Relaxed surfaces of RbN10Hf7Nb2 (R-3m)

Miller indices refer to the conventional cell with roughly a = 3.2 Å, c = 84.5 Å. A slab's termination, or an adsorbate's site, needn't be the most stable one. Unless it was free, the lattice is the bulk crystal's, which may come from another functional.

A (0001) slab (14 Hf, 20 N, 4 Nb and 2 Rb atoms), relaxed in r2SCAN:
40
Lattice="3.168 0 0 0 5.4872 0 0 0 43.9909" pbc="T T F"
Rb 0 0.074 8.094
N 1.584 4.594 10.238
N 0 1.804 10.284
Hf 0 3.647 11.178
Hf 1.584 0.92 11.26
N 1.584 2.752 12.689
N 0 5.476 12.704
Hf 0 1.83 14.049
Hf 1.584 4.568 14.041
N 1.584 2.741 15.455
N 0 5.485 15.459
Hf 1.584 0.912 16.622
Hf 0 3.655 16.621
N 0 1.828 18.003
N 1.584 4.57 18.003
Nb 1.584 2.74 19.355
Nb 0 5.485 19.356
N 0 1.829 20.709
N 1.584 4.573 20.708
Hf 1.584 0.915 21.995
Hf 0 3.658 21.995
N 0 0 23.282
N 1.584 2.743 23.283
Nb 0 1.832 24.635
Nb 1.584 4.576 24.636
N 0 0.001 25.988
N 1.584 2.746 25.988
Hf 1.584 0.917 27.369
Hf 0 3.661 27.37
N 0 1.831 28.532
N 1.584 4.575 28.535
Hf 1.584 2.748 29.949
Hf 0 5.486 29.942
N 0 1.84 31.287
N 1.584 4.565 31.302
Hf 1.584 0.909 32.731
Hf 0 3.67 32.813
N 0 0.025 33.707
N 1.584 2.722 33.752
Rb 0 1.755 35.897

A (10-14) slab (28 Hf, 40 N, 8 Nb and 4 Rb atoms), relaxed in r2SCAN:
80
Lattice="3.168 0 0 0 28.3281 0 0 0 29.7427" pbc="T T F"
Hf 0 21.666 8.196
N 1.584 23.134 8.628
N 1.584 20.361 9.041
Hf 0 24.548 9.484
Nb 0 11.434 9.69
Rb 0 0.229 10.015
N 1.584 25.783 10.023
N 1.584 12.859 10.171
Hf 0 19.393 10.238
N 1.584 10.161 10.496
Hf 1.584 22.083 10.738
Hf 0 14.209 10.876
N 1.584 2.378 11.307
N 1.584 18.265 11.311
N 0 23.637 11.382
Hf 0 9.042 11.534
N 1.584 15.548 11.558
N 0 20.838 11.79
Hf 0 3.371 12.082
Nb 1.584 11.73 12.146
Hf 1.584 25.246 12.108
Nb 0 17.003 12.317
N 1.584 7.814 12.429
N 0 13.193 12.78
N 1.584 5.015 12.941
Hf 1.584 19.801 12.913
N 0 26.298 12.872
N 0 10.434 13.128
Rb 1.584 0.345 13.359
Hf 0 22.557 13.441
Hf 0 6.433 13.474
Hf 1.584 14.568 13.533
N 0 18.627 13.953
N 0 2.704 14.055
N 1.584 24.032 14.137
Hf 1.584 9.148 14.191
N 0 15.946 14.295
N 1.584 21.3 14.545
Hf 1.584 3.808 14.839
Nb 0 11.991 14.787
Hf 0 25.583 14.904
Nb 1.584 17.4 14.956
N 0 8.091 15.197
N 1.584 13.445 15.448
N 0 5.359 15.606
Hf 0 20.243 15.552
N 1.584 26.687 15.688
N 1.584 10.763 15.789
Hf 0 14.823 16.209
Hf 1.584 6.834 16.301
Hf 1.584 22.958 16.269
Rb 0 0.718 16.384
N 1.584 18.957 16.615
Hf 0 9.59 16.83
N 0 24.375 16.802
N 1.584 3.093 16.871
N 1.584 16.198 16.962
N 0 21.577 17.314
Nb 1.584 12.388 17.425
Hf 0 4.145 17.635
Nb 0 17.661 17.596
Hf 1.584 26.02 17.661
N 1.584 8.553 17.952
N 0 13.843 18.185
Hf 1.584 20.349 18.209
N 1.584 5.754 18.361
N 0 11.126 18.432
N 0 27.013 18.435
Hf 1.584 15.182 18.867
Hf 0 7.308 19.004
N 0 19.23 19.247
Hf 1.584 9.997 19.505
N 0 16.532 19.572
Rb 1.584 0.834 19.728
N 0 3.608 19.72
Nb 1.584 17.957 20.053
Hf 1.584 4.843 20.258
N 0 9.029 20.702
N 0 6.257 21.115
Hf 1.584 7.725 21.546

A (10-11) slab (28 Hf, 40 N, 8 Nb and 4 Rb atoms), relaxed in r2SCAN with the first 33 atoms held:
80
Lattice="3.168 0 0 -1.584 28.1057 0 0 0 28.3" pbc="T T F"
N 0 12.864 11.907
N 0 10.152 11.995
Hf 0 6.211 12.124
N 0 2.404 12.248
Hf 1.584 24.933 12.429
Hf 1.584 19.557 12.604
Hf 1.584 14.187 12.779
Hf 1.584 8.817 12.954
Hf 1.584 3.441 13.129
N 0 25.969 13.31
Hf 0 22.163 13.434
N 0 18.221 13.563
N 0 15.51 13.651
Nb 0 11.577 13.779
N 0 7.676 13.906
N 0 4.897 13.996
Rb 0 0.179 14.15
N 1.584 23.565 14.304
N 1.584 20.787 14.394
Nb 1.584 16.886 14.521
N 1.584 12.953 14.649
N 1.584 10.242 14.737
Hf 1.584 6.3 14.866
N 1.584 2.493 14.99
Hf 0 25.022 15.171
Hf 0 19.646 15.346
Hf 0 14.276 15.521
Hf 0 8.906 15.696
Hf 0 3.53 15.871
N 1.584 26.059 16.052
Hf 1.584 22.252 16.176
N 1.584 18.31 16.305
N 1.584 15.599 16.393
Rb 0 2.06 7.2
Hf 0 21.803 8.123
Nb 0 11.448 8.656
N 1.584 23.212 8.708
N 1.584 20.414 8.833
N 1.584 2.697 9.336
N 1.584 10.104 9.348
N 1.584 12.821 9.273
Hf 0 24.538 9.715
Hf 0 19.319 9.926
Hf 0 14.096 10.107
Hf 0 8.902 10.288
Hf 0 3.424 10.411
N 1.584 25.683 10.4
Hf 1.584 21.967 10.689
Rb 1.584 0.069 10.838
N 1.584 15.363 10.921
N 1.584 18.107 10.907
N 1.584 7.646 11.124
Nb 1.584 11.514 11.133
N 1.584 4.855 11.394
N 0 23.44 11.512
N 0 20.636 11.593
Nb 0 16.761 11.82
Nb 1.584 11.701 16.476
N 1.584 7.833 16.705
N 1.584 5.031 16.779
N 0 23.528 16.85
Nb 0 16.943 17.17
N 0 20.773 17.182
N 0 10.356 17.388
N 0 13.095 17.372
Hf 0 6.507 17.608
Rb 1.584 0.221 17.7
N 0 2.811 17.9
Hf 1.584 25.058 17.935
Hf 1.584 19.535 18.023
Hf 1.584 14.357 18.19
Hf 1.584 9.154 18.376
Hf 1.584 3.943 18.578
N 0 25.816 18.813
N 0 15.624 19.028
N 0 18.341 18.965
N 0 8.062 19.468
N 0 5.267 19.596
Nb 1.584 16.996 19.647
Hf 1.584 6.672 20.174

A (1 0 -1 10) slab (28 Hf, 40 N, 8 Nb and 4 Rb atoms), relaxed in r2SCAN:
80
Lattice="3.168 0 0 0 29.5421 0 0 0 29.5173" pbc="T T F"
N 0 13.949 8.292
Hf 1.584 13.038 9.237
Hf 0 15.744 9.364
N 1.584 17.248 9.519
Rb 0 22.832 10.064
Hf 0 18.784 10.175
Nb 1.584 5.051 10.285
N 0 6.532 10.493
N 1.584 20.095 10.477
N 0 12.063 10.594
N 1.584 14.666 10.576
Hf 1.584 7.984 10.94
N 1.584 25.233 10.957
N 0 3.951 11.317
N 0 9.437 11.35
Hf 0 26.339 11.547
Nb 1.584 11.001 11.821
Hf 0 13.837 11.89
Hf 1.584 16.602 11.868
N 1.584 28.145 12.102
N 0 18.253 12.208
Hf 1.584 2.801 12.379
Hf 0 29.512 12.549
Nb 0 5.762 12.645
Hf 1.584 19.929 12.636
N 1.584 7.348 12.997
N 1.584 12.919 13.126
N 0 15.61 13.206
N 0 21.137 13.194
Rb 1.584 23.568 13.291
Hf 0 8.846 13.48
N 0 26.016 13.604
N 0 2.018 13.751
N 1.584 4.704 13.828
N 1.584 10.358 13.941
Hf 1.584 27.223 14.226
Nb 0 11.905 14.326
Hf 0 17.519 14.422
Hf 1.584 14.778 14.49
N 0 28.894 14.669
N 1.584 19.148 14.848
Hf 0 3.722 15.027
Hf 1.584 0.982 15.095
Nb 1.584 6.596 15.191
Hf 0 20.82 15.291
N 0 8.143 15.576
N 0 13.797 15.689
N 1.584 16.483 15.766
N 1.584 22.027 15.913
Hf 1.584 9.654 16.037
Rb 0 24.474 16.226
N 1.584 2.891 16.311
N 1.584 26.906 16.324
N 0 5.582 16.391
N 0 11.153 16.52
Nb 1.584 12.739 16.872
Hf 0 28.114 16.881
Hf 1.584 18.531 16.968
Hf 0 15.7 17.138
N 1.584 0.247 17.309
N 0 19.898 17.415
Hf 0 1.899 17.649
Hf 1.584 4.664 17.627
Nb 0 7.5 17.696
Hf 1.584 21.704 17.971
N 1.584 9.064 18.167
N 1.584 14.55 18.2
Hf 0 10.516 18.577
N 0 22.809 18.561
N 0 3.835 18.941
N 1.584 6.438 18.923
N 1.584 11.969 19.024
N 0 27.948 19.04
Nb 0 13.45 19.232
Hf 1.584 29.259 19.342
Rb 1.584 25.211 19.453
N 0 1.253 19.998
Hf 1.584 2.757 20.153
Hf 0 5.463 20.28
N 1.584 4.552 21.225

A (01-12) slab (28 Hf, 40 N, 8 Nb and 4 Rb atoms), relaxed in r2SCAN with the first 32 atoms held:
80
Lattice="3.168 0 0 0 28.1503 0 0 0 28.1069" pbc="T T F"
Nb 0 16.413 11.944
Hf 1.584 2.99 11.986
N 0 20.308 12.197
Hf 1.584 8.357 12.335
N 0 23.082 12.378
Hf 1.584 13.719 12.685
Rb 0 27.794 12.685
N 0 4.355 12.991
Hf 1.584 19.08 13.034
N 0 7.129 13.172
Nb 0 11.024 13.426
Hf 1.584 24.448 13.383
N 1.584 1.866 13.746
N 0 14.951 13.681
N 0 17.657 13.858
Hf 1.584 5.666 13.993
Hf 0 21.593 14.114
N 1.584 9.602 14.249
N 1.584 12.308 14.426
N 0 25.393 14.361
Hf 0 2.811 14.724
Nb 1.584 16.235 14.681
N 1.584 20.13 14.935
Hf 0 8.179 15.073
N 1.584 22.904 15.116
Hf 0 13.54 15.422
Rb 1.584 27.616 15.422
N 1.584 4.177 15.729
Hf 0 18.902 15.771
N 1.584 6.951 15.91
Hf 0 24.269 16.121
Nb 1.584 10.846 16.163
N 1.584 2.502 8.271
Nb 0 11.439 8.325
Hf 0 21.804 8.813
N 1.584 10.035 8.871
Rb 1.584 0.08 9.143
N 1.584 12.75 9.064
Hf 0 3.236 9.191
N 1.584 20.362 9.39
N 1.584 23.158 9.545
Hf 0 8.755 9.695
Hf 0 13.936 10.01
N 1.584 4.626 10.405
N 1.584 7.412 10.373
Hf 0 19.167 10.37
Hf 0 24.343 10.679
Nb 1.584 11.26 10.792
N 0 2.067 10.966
N 1.584 15.11 10.957
Hf 0 5.839 11.169
N 1.584 17.841 11.189
Hf 1.584 21.701 11.387
N 0 9.807 11.53
N 1.584 25.457 11.459
N 0 12.558 11.686
N 1.584 14.701 16.421
N 0 1.802 16.648
N 1.584 17.452 16.577
Hf 0 5.558 16.72
N 0 9.418 16.918
Hf 1.584 21.42 16.938
N 1.584 25.192 17.141
N 0 12.149 17.15
Nb 0 15.999 17.315
Hf 1.584 2.916 17.428
Hf 1.584 8.092 17.737
N 0 19.847 17.734
N 0 22.633 17.702
Hf 1.584 13.323 18.097
Hf 1.584 18.504 18.412
N 0 4.101 18.562
N 0 6.897 18.717
Hf 1.584 24.023 18.916
N 0 14.509 19.043
Rb 0 27.179 18.964
N 0 17.224 19.236
Hf 1.584 5.455 19.294
Nb 1.584 15.82 19.782
N 0 24.757 19.836
